Relaxed surfaces of BiPb2AsTe2 (C2/c)

Miller indices refer to the conventional cell with roughly a = 7.6 Å, b = 13.2 Å, c = 7.6 Å, beta = 109.5°. A slab's termination, or an adsorbate's site, needn't be the most stable one. Unless it was free, the lattice is the bulk crystal's, which may come from another functional.

A (131) slab (8 As, 8 Bi, 16 Pb and 16 Te atoms), relaxed in r2SCAN+rVV10 with the first 24 atoms held:
48
Lattice="9.9269 0 0 3.8748 12.0143 0 0 0 24.3395" pbc="T T F"
Pb 3.844 6.712 10.379
As 8.763 1.938 10.474
Te 8.732 11.934 10.527
Pb 1.791 1.152 10.626
Bi 5.892 2.902 10.595
Pb 9.992 4.652 10.564
Te 10.782 7.919 10.561
Bi 7.829 8.909 10.595
Te 4.876 9.9 10.629
As 3.021 3.866 10.716
Te 6.926 5.885 10.664
Pb 11.814 11.107 10.811
Pb 8.861 1.739 13.528
As 7.728 8.98 13.624
Te 5.872 2.947 13.71
Bi 2.919 3.937 13.744
Te 3.823 6.962 13.676
Bi 4.857 9.944 13.744
Pb 8.957 11.695 13.713
Te 2.016 0.913 13.813
Te 9.893 4.928 13.779
Pb 10.683 8.194 13.775
As 11.912 10.908 13.865
Pb 6.904 6.135 13.96
Te 1.893 0.911 7.431
Te 9.846 4.889 7.381
Te 5.942 2.861 7.529
As 3.812 6.896 7.472
Pb 8.82 11.585 7.476
Pb 6.955 6.065 7.603
Bi 11.176 7.781 7.614
Pb 5.122 9.611 7.551
Te 11.831 10.865 7.566
Bi 8.97 1.793 7.74
Pb 3.018 3.977 7.811
As 7.886 8.841 7.772
Pb 7.73 8.87 16.529
As 2.862 4.005 16.568
Bi 11.705 11.054 16.599
Bi 9.499 5.065 16.726
Pb 3.794 6.782 16.737
Te 8.844 1.982 16.774
Pb 5.626 3.236 16.788
Te 4.806 9.985 16.81
Pb 1.928 1.262 16.863
As 6.936 5.95 16.868
Te 8.855 11.935 16.908
Te 10.829 7.958 16.959

A (10-1) slab (8 As, 8 Bi, 16 Pb and 16 Te atoms), relaxed in r2SCAN+rVV10 with the first 24 atoms held:
48
Lattice="8.9051 0 0 0 13.3663 0 0 0 24.3115" pbc="T T F"
Pb 3.136 0.983 10.386
Pb 7.588 5.7 10.386
Te 5.54 3.245 10.578
Te 1.087 3.439 10.578
Te 1.087 7.846 10.578
As 5.54 7.968 10.578
Bi 3.314 10.025 10.578
Bi 7.766 10.025 10.578
As 1.087 12.082 10.578
Te 5.54 12.204 10.578
Pb 7.944 0.983 10.771
Pb 3.491 5.7 10.771
Pb 5.414 7.666 13.541
Pb 0.961 12.383 13.541
Te 3.365 1.162 13.734
As 7.818 1.285 13.734
Bi 1.139 3.342 13.734
Bi 5.591 3.342 13.734
As 3.365 5.399 13.734
Te 7.818 5.521 13.734
Te 7.818 9.928 13.734
Te 3.365 10.122 13.734
Pb 1.317 7.666 13.926
Pb 5.769 12.383 13.926
Te 7.714 1.187 7.423
Te 3.262 5.497 7.423
As 3.212 1.183 7.513
As 7.665 5.5 7.513
Pb 0.755 7.573 7.499
Te 3.269 9.981 7.525
Te 7.721 10.068 7.525
Pb 5.207 12.477 7.499
Bi 5.135 3.113 7.608
Bi 0.682 3.57 7.608
Pb 5.468 7.737 7.726
Pb 1.016 12.312 7.726
Pb 7.889 1.054 16.585
Pb 3.437 5.629 16.585
Bi 8.223 9.796 16.703
Bi 3.77 10.253 16.703
Pb 3.698 0.89 16.813
Te 1.184 3.298 16.787
Te 5.637 3.385 16.787
Pb 8.15 5.794 16.813
As 1.24 7.866 16.799
As 5.693 12.183 16.799
Te 5.643 7.87 16.889
Te 1.191 12.18 16.889

A (11-1) slab (4 As, 4 Bi, 8 Pb and 8 Te atoms), relaxed in r2SCAN+rVV10 with the first 10 atoms held:
24
Lattice="7.7337 0 0 2.6227 8.5101 0 0 0 25.9566" pbc="T T F"
As 5.653 4.055 11.003
Te 7.07 8.277 11.055
Pb 7.088 1.469 11.797
Pb 8.138 5.433 12.145
Te 3.145 7.104 12.937
Te 2.001 2.797 13.02
Pb 4.742 4.468 13.811
Pb 5.791 8.432 14.159
Te 5.809 1.623 14.901
As 7.226 5.846 14.953
Te 4.473 2.174 7.233
Pb 8.608 8.222 8.359
Pb 7.02 3.399 8.572
As 0.696 0.926 9.247
Te 1.973 5.193 9.178
Bi 3.344 2.592 9.889
Bi 4.298 6.854 10.246
Bi 8.581 3.047 15.71
Bi 9.535 7.309 16.068
As 1.827 0.464 16.709
Te 3.173 4.708 16.779
Pb 5.859 6.502 17.385
Pb 4.271 1.678 17.598
Te 8.406 7.727 18.724

A (110) slab (8 As, 8 Bi, 16 Pb and 16 Te atoms), relaxed in r2SCAN+rVV10 with the first 18 atoms held:
48
Lattice="7.7337 0 0 -2.588 15.1094 0 0 0 27.3171" pbc="T T F"
Pb 6.036 0.313 11.354
Pb 4.742 7.868 11.354
Te 2.001 6.175 12.098
Te 0.707 13.73 12.098
Pb -0.646 4.381 12.3
Pb -1.94 11.936 12.3
Te 4.447 2.706 13.099
Te 3.153 10.261 13.099
Bi 1.908 0.989 13.659
Bi 0.614 8.544 13.659
Te 5.809 6.827 14.218
Te 4.515 14.382 14.218
Pb 3.169 5.152 15.017
Pb 1.875 12.706 15.017
Te 0.522 3.358 15.219
Te -0.772 10.913 15.219
Pb 5.515 1.665 15.963
Pb 4.221 9.22 15.963
Te 0.748 12.38 7.698
Bi 3.161 13.962 7.662
Te 2.037 4.852 7.854
Te 4.455 1.341 8.658
Pb -0.414 3.267 8.748
Te 3.182 8.916 8.742
Pb 5.767 10.691 8.668
Pb 0.655 7.112 9.497
Pb -0.692 14.85 9.602
As 5.797 5.389 9.863
As 4.365 12.941 9.861
Bi 3.403 3.934 10.319
Bi 1.885 11.11 10.291
As -0.583 9.678 10.955
As 0.783 1.988 11.14
As 1.74 7.545 16.178
As 0.518 14.965 16.362
Bi -0.88 5.599 16.998
Bi -1.95 13.532 17.027
As 4.459 4.144 17.454
As 3.304 11.701 17.456
Pb 0.627 9.792 17.715
Pb 1.868 2.421 17.82
Te 7.075 0.617 18.575
Pb 2.937 6.266 18.569
Pb 1.902 13.951 18.649
Te 5.802 8.192 18.659
Te 0.486 4.681 19.463
Te -0.813 12.262 19.619
Bi 4.507 10.681 19.655
